Relaxed structures: R-3m KTbS2(10-11) on Fd-3m Si(100)

4 cells of KTbS2(10-11) on 8 of Si(100), with [01-1-1] along [011]; the film is strained by +1.3% and −2.2% in the plane and +0.4% along its normal. The learned potential PET-MAD placed the film on the substrate, for up to three pairs of terminations. DFT then relaxed up to 6 Å on each side of the interface, with the rest of the substrate held and the rest of the film rigid, and the same atoms of each slab alone.

The interface (16 H, 24 K, 48 S, 136 Si and 24 Tb atoms), relaxed in r2SCAN+rVV10:
248
Lattice="-7.6806 0 0 -3.8403 -15.3612 0 0 0 60.48" pbc="T T F"
H -9.598 -13.702 7.846
H -5.758 -13.702 7.846
H -9.598 -9.861 7.846
H -5.758 -9.861 7.846
H -5.758 -6.021 7.846
H -1.918 -6.021 7.846
H -5.758 -2.181 7.846
H -1.918 -2.181 7.846
H -9.606 -11.671 8.996
H -5.766 -11.671 8.996
H -9.606 -7.83 8.996
H -5.766 -7.83 8.996
H -5.766 -3.99 8.996
H -1.926 -3.99 8.996
H -5.766 -0.15 8.996
H -1.926 -0.15 8.996
Si -9.601 -13.138 9.219
Si -5.761 -13.138 9.219
Si -9.601 -9.298 9.219
Si -5.761 -9.298 9.219
Si -5.761 -5.457 9.219
Si -1.92 -5.457 9.219
Si -5.761 -1.617 9.219
Si -1.92 -1.617 9.219
Si -7.682 -13.466 10.511
Si -3.842 -13.466 10.511
Si -7.682 -9.625 10.511
Si -3.842 -9.625 10.511
Si -7.682 -5.785 10.511
Si -3.842 -5.785 10.511
Si -7.682 -1.945 10.511
Si -3.842 -1.945 10.511
Si -7.68 -11.543 11.867
Si -3.84 -11.543 11.867
Si -7.68 -7.703 11.867
Si -3.84 -7.703 11.867
Si -7.68 -3.863 11.867
Si -3.84 -3.863 11.867
Si -7.68 -0.022 11.867
Si -3.84 -0.022 11.867
Si -9.601 -15.359 13.223
Si -5.761 -15.359 13.223
Si -9.601 -11.519 13.223
Si -5.761 -11.519 13.223
Si -5.761 -7.679 13.223
Si -1.921 -7.679 13.223
Si -5.761 -3.838 13.223
Si -1.921 -3.838 13.223
Si -9.601 -13.441 14.578
Si -5.76 -13.441 14.578
Si -9.601 -9.601 14.578
Si -5.76 -9.601 14.578
Si -5.76 -5.76 14.578
Si -1.92 -5.76 14.578
Si -5.76 -1.92 14.578
Si -1.92 -1.92 14.578
Si -7.681 -13.441 15.935
Si -3.84 -13.441 15.935
Si -7.681 -9.601 15.935
Si -3.84 -9.601 15.935
Si -7.681 -5.76 15.935
Si -3.84 -5.76 15.935
Si -7.681 -1.92 15.935
Si -3.84 -1.92 15.935
Si -7.681 -11.521 17.293
Si -3.84 -11.521 17.293
Si -7.681 -7.681 17.293
Si -3.84 -7.681 17.293
Si -7.681 -3.84 17.293
Si -3.84 -3.84 17.293
Si -3.84 0 17.293
Si 0 0 17.293
Si -9.601 -11.521 18.651
Si -5.76 -11.521 18.651
Si -5.76 -7.681 18.651
Si -1.92 -7.681 18.651
Si -5.76 -3.84 18.651
Si -1.92 -3.84 18.651
Si -5.76 0 18.651
Si -1.92 0 18.651
Si -9.601 -13.441 20.009
Si -5.76 -13.441 20.009
Si -9.601 -9.601 20.009
Si -5.76 -9.601 20.009
Si -5.76 -5.76 20.009
Si -1.92 -5.76 20.009
Si -5.76 -1.92 20.009
Si -1.92 -1.92 20.009
Si -7.681 -13.441 21.366
Si -3.84 -13.441 21.366
Si -7.681 -9.601 21.366
Si -3.84 -9.601 21.366
Si -7.681 -5.76 21.366
Si -3.84 -5.76 21.366
Si -7.681 -1.92 21.366
Si -3.84 -1.92 21.366
Si -7.681 -11.521 22.724
Si -3.84 -11.521 22.724
Si -7.681 -7.681 22.724
Si -3.84 -7.681 22.724
Si -7.681 -3.84 22.724
Si -3.84 -3.84 22.724
Si -3.84 0 22.724
Si 0 0 22.724
Si -9.601 -11.521 24.082
Si -5.76 -11.521 24.082
Si -5.76 -7.681 24.082
Si -1.92 -7.681 24.082
Si -5.76 -3.84 24.082
Si -1.92 -3.84 24.082
Si -5.76 0 24.082
Si -1.92 0 24.082
Si -9.601 -13.441 25.44
Si -5.76 -13.441 25.44
Si -9.601 -9.601 25.44
Si -5.76 -9.601 25.44
Si -5.76 -5.76 25.44
Si -1.92 -5.76 25.44
Si -5.76 -1.92 25.44
Si -1.92 -1.92 25.44
Si -7.681 -13.443 26.744
Si -7.681 -9.678 26.8
Si -3.87 -9.549 26.819
Si -3.87 -5.82 26.816
Si -7.661 -5.694 26.779
Si -7.65 -1.895 26.753
Si -3.832 -13.432 26.851
Si -3.852 -1.937 26.866
Si -7.753 -7.676 27.997
Si -7.551 -15.284 28.149
Si -7.546 -3.748 28.144
Si -7.683 -11.629 28.196
Si -3.938 -11.448 28.164
Si -3.903 -3.941 28.189
Si -7.553 -0.055 28.176
Si -4.009 -7.683 28.292
Si -1.861 -3.776 29.314
Si -1.925 -7.66 29.424
Si -5.625 -15.327 29.528
Si -9.68 -11.493 29.471
Si -9.427 -15.31 29.556
Si -5.795 -11.617 29.633
Si -6.084 -7.685 29.594
Si -5.758 -3.898 29.754
Si -8.945 -9.569 30.644
Si -9.038 -5.675 30.564
Si -2.3 -1.976 30.726
Si -4.672 -1.907 30.737
Si -10.229 -13.36 30.773
Si -6.543 -9.708 30.854
Si -5.122 -13.499 31.018
Si -6.629 -5.799 31.059
K -7.35 -0.852 31.982
K -4.507 -7.816 32.314
S -2.721 -5.4 32.327
S -9.022 -13.041 32.623
S -9.676 -9.211 32.704
S -4.635 -1.581 32.946
Tb -6.895 -14.548 33.469
Tb -7.601 -10.689 33.536
Tb -8.383 -6.755 33.548
Tb -2.248 -3.014 33.628
S -1.09 -0.736 34.535
S -5.77 -12.314 34.552
S -6.531 -8.396 34.629
S -7.726 -4.363 34.557
K -10.738 -13.554 35.168
K -4.958 -5.741 35.17
K -3.91 -9.838 35.251
K -6.036 -1.965 35.492
S -2.163 -7.143 35.924
S -8.904 -10.986 36.039
S -8.012 -14.831 36.062
S -3.275 -3.326 36.128
Tb -6.882 -12.521 37.025
Tb -7.82 -8.679 37.031
Tb -8.794 -4.836 37.028
Tb -2.112 -0.972 37.058
S -4.774 -14.024 37.957
S -5.734 -10.184 37.957
S -6.694 -6.343 37.957
S -7.654 -2.503 37.957
K -9.723 -15.319 38.77
K -3.002 -11.479 38.77
K -3.962 -7.638 38.77
K -4.922 -3.798 38.77
S -7.949 -12.772 39.581
S -8.909 -8.932 39.581
S -2.189 -5.091 39.581
S -3.149 -1.251 39.581
Tb -5.851 -14.287 40.502
Tb -6.811 -10.447 40.502
Tb -7.771 -6.606 40.502
Tb -1.05 -2.766 40.502
S -4.713 -11.96 41.423
S -5.673 -8.119 41.423
S -6.634 -4.279 41.423
S -7.594 -0.439 41.423
K -9.662 -13.255 42.236
K -2.942 -9.414 42.236
K -3.902 -5.574 42.236
K -4.862 -1.734 42.236
S -6.929 -14.548 43.047
S -7.889 -10.708 43.047
S -8.849 -6.867 43.047
S -2.128 -3.027 43.047
Tb -5.79 -12.223 43.968
Tb -6.75 -8.382 43.968
Tb -7.71 -4.542 43.968
Tb -0.99 -0.702 43.968
S -3.693 -13.736 44.889
S -4.653 -9.895 44.889
S -5.613 -6.055 44.889
S -6.573 -2.215 44.889
K -8.642 -15.03 45.701
K -9.602 -11.19 45.701
K -2.881 -7.35 45.701
K -3.841 -3.51 45.701
S -6.868 -12.484 46.513
S -7.828 -8.643 46.513
S -8.788 -4.803 46.513
S -2.068 -0.963 46.513
Tb -4.791 -14.005 47.428
Tb -5.732 -10.164 47.422
Tb -6.711 -6.324 47.428
Tb -7.652 -2.484 47.422
S -4.532 -7.803 48.244
S -6.452 -0.122 48.244
S -3.571 -11.666 48.256
S -5.492 -3.985 48.256
K -9.445 -9.15 49.246
K -3.684 -1.469 49.246
K -8.515 -12.911 49.281
K -2.754 -5.231 49.281
S -5.796 -14.258 50.036
S -6.692 -10.428 49.973
S -7.716 -6.577 50.036
S -0.931 -2.748 49.973
Tb -4.46 -11.873 50.746
Tb -5.471 -8.071 50.699
Tb -6.38 -4.192 50.746
Tb -7.391 -0.391 50.699
S -10.375 -13.516 51.824
S -3.61 -9.603 51.778
S -4.615 -5.836 51.824
S -5.53 -1.922 51.778
K -7.782 -14.854 52.667
K -2.022 -7.173 52.667

The strained slab of R-3m KTbS2(10-11) alone (24 K, 48 S and 24 Tb atoms), relaxed in r2SCAN+rVV10:
96
Lattice="-7.6806 0 0 -3.8403 -15.3612 0 0 0 34.56" pbc="T T F"
K -4.843 -7.812 6.824
K -6.764 -0.129 6.822
S -9.025 -13.057 7.723
S -9.94 -9.154 7.679
S -3.265 -5.377 7.724
S -4.18 -1.473 7.679
Tb -7.162 -14.593 8.813
Tb -8.162 -10.79 8.775
Tb -9.082 -6.912 8.813
Tb -2.402 -3.109 8.775
S -5.928 -12.233 9.543
S -6.821 -8.403 9.475
S -7.849 -4.553 9.543
S -1.061 -0.722 9.474
K -4.115 -9.76 10.226
K -6.036 -2.079 10.226
K -10.864 -13.513 10.266
K -5.105 -5.832 10.265
S -8.102 -14.864 11.265
S -9.064 -11 11.255
S -2.341 -7.184 11.265
S -3.304 -3.319 11.255
Tb -6.891 -12.502 12.102
Tb -7.833 -8.661 12.099
Tb -8.811 -4.821 12.102
Tb -2.073 -0.98 12.099
S -4.796 -14.02 13.013
S -5.756 -10.179 13.013
S -6.716 -6.339 13.013
S -7.676 -2.499 13.013
K -9.744 -15.315 13.825
K -3.024 -11.474 13.825
K -3.984 -7.634 13.825
K -4.944 -3.794 13.825
S -7.971 -12.768 14.636
S -8.931 -8.927 14.636
S -2.211 -5.087 14.636
S -3.171 -1.247 14.636
Tb -5.872 -14.283 15.557
Tb -6.832 -10.443 15.557
Tb -7.793 -6.602 15.557
Tb -1.072 -2.762 15.557
S -4.735 -11.955 16.479
S -5.695 -8.115 16.479
S -6.655 -4.275 16.479
S -7.615 -0.434 16.479
K -9.684 -13.25 17.291
K -2.963 -9.41 17.291
K -3.923 -5.57 17.291
K -4.883 -1.729 17.291
S -6.95 -14.544 18.102
S -7.91 -10.703 18.102
S -8.87 -6.863 18.102
S -2.15 -3.023 18.102
Tb -5.812 -12.219 19.023
Tb -6.772 -8.378 19.023
Tb -7.732 -4.538 19.023
Tb -1.012 -0.698 19.023
S -3.714 -13.731 19.945
S -4.675 -9.891 19.945
S -5.635 -6.051 19.945
S -6.595 -2.211 19.945
K -8.663 -15.026 20.757
K -9.623 -11.186 20.757
K -2.903 -7.346 20.757
K -3.863 -3.505 20.757
S -6.89 -12.479 21.568
S -7.85 -8.639 21.568
S -8.81 -4.799 21.568
S -2.09 -0.959 21.568
Tb -4.813 -14 22.484
Tb -5.754 -10.16 22.478
Tb -6.733 -6.32 22.484
Tb -7.674 -2.48 22.478
S -3.593 -11.662 23.312
S -4.553 -7.799 23.3
S -5.513 -3.981 23.312
S -6.474 -0.118 23.3
K -8.537 -12.907 24.337
K -9.466 -9.146 24.301
K -2.776 -5.226 24.337
K -3.706 -1.465 24.301
S -6.713 -10.424 25.029
S -0.953 -2.744 25.029
S -5.818 -14.254 25.092
S -7.738 -6.573 25.092
Tb -4.482 -11.868 25.802
Tb -5.492 -8.067 25.755
Tb -6.402 -4.188 25.802
Tb -7.412 -0.387 25.755
S -3.632 -9.599 26.834
S -5.552 -1.918 26.834
S -10.397 -13.512 26.88
S -4.636 -5.832 26.88
K -7.804 -14.85 27.722
K -2.043 -7.169 27.722
